Relaxed crystal structures

CaIn2Se4 (Cccm), relaxed in r2SCAN+rVV10:
{"group": "Cccm", "cell": {"a": 6.756, "b": 10.603, "c": 10.683}, "sites": [["Ca", "4a", 0, 0, 0.25], ["In", "8l", 0.0039, 0.2774, 0], ["Se", "8k", 0.25, 0.25, 0.1859], ["Se", "8l", 0.2147, 0.9333, 0]]}

MgIn2P4 (I-42d), relaxed in r2SCAN+rVV10:
{"group": "I-42d", "cell": {"a": 11.055, "c": 5.556}, "sites": [["Mg", "4a", 0, 0, 0], ["In", "8d", 0.5809, 0.25, 0.125], ["P", "16e", 0.0499, 0.1798, 0.2632]]}

ZnIn2P4 (I-42d), relaxed in r2SCAN+rVV10:
{"group": "I-42d", "cell": {"a": 10.934, "c": 5.417}, "sites": [["Zn", "4a", 0, 0, 0], ["In", "8d", 0.5808, 0.25, 0.125], ["P", "16e", 0.0467, 0.1727, 0.2514]]}

In2WN4 (Fd-3m), relaxed in r2SCAN+rVV10:
{"group": "Fd-3m", "origin": 2, "cell": {"a": 8.936}, "sites": [["W", "8a", 0.125, 0.125, 0.125], ["In", "16d", 0.5, 0.5, 0.5], ["N", "32e", 0.2467, 0.2467, 0.2467]]}

In2WN4 (I-42d), relaxed in r2SCAN+rVV10:
{"group": "I-42d", "cell": {"a": 7.625, "c": 7.274}, "sites": [["W", "4b", 0, 0, 0.5], ["In", "8d", 0.1454, 0.25, 0.125], ["N", "16e", 0.2982, 0.4821, 0.1433]]}

In2WN4 (Fd-3m), relaxed in r2SCAN:
{"group": "Fd-3m", "origin": 2, "cell": {"a": 8.958}, "sites": [["W", "8a", 0.125, 0.125, 0.125], ["In", "16d", 0.5, 0.5, 0.5], ["N", "32e", 0.2465, 0.2465, 0.2465]]}

In2MoN4 (Fd-3m), relaxed in r2SCAN+rVV10:
{"group": "Fd-3m", "origin": 2, "cell": {"a": 8.929}, "sites": [["Mo", "8a", 0.125, 0.125, 0.125], ["In", "16d", 0.5, 0.5, 0.5], ["N", "32e", 0.2465, 0.2465, 0.2465]]}

In2WN4 (P4122), relaxed in r2SCAN+rVV10:
{"group": "P4_122", "cell": {"a": 6.399, "c": 8.881}, "sites": [["In", "4a", 0, 0.2609, 0], ["W", "4b", 0.5, 0.2328, 0], ["In", "4c", 0.2564, 0.2564, 0.375], ["N", "8d", 0.9628, 0.7296, 0.2447], ["N", "8d", 0.5123, 0.2747, 0.224]]}

BeIn2S4 (Fd-3m), relaxed in r2SCAN+rVV10:
{"group": "Fd-3m", "origin": 2, "cell": {"a": 10.322}, "sites": [["Be", "8a", 0.125, 0.125, 0.125], ["In", "16d", 0.5, 0.5, 0.5], ["S", "32e", 0.2478, 0.2478, 0.2478]]}

In2UN4 (Fd-3m), relaxed in r2SCAN:
{"group": "Fd-3m", "origin": 2, "cell": {"a": 9.315}, "sites": [["U", "8a", 0.125, 0.125, 0.125], ["In", "16d", 0.5, 0.5, 0.5], ["N", "32e", 0.2542, 0.2542, 0.2542]]}

PbIn2O4 (Pnma), relaxed in r2SCAN+rVV10:
{"group": "Pnma", "cell": {"a": 9.909, "b": 3.272, "c": 11.612}, "sites": [["Pb", "4c", 0.7539, 0.25, 0.6459], ["In", "4c", 0.4193, 0.25, 0.1088], ["In", "4c", 0.4283, 0.25, 0.613], ["O", "4c", 0.2066, 0.25, 0.1542], ["O", "4c", 0.1175, 0.25, 0.4806], ["O", "4c", 0.5237, 0.25, 0.7816], ["O", "4c", 0.4207, 0.25, 0.4272]]}
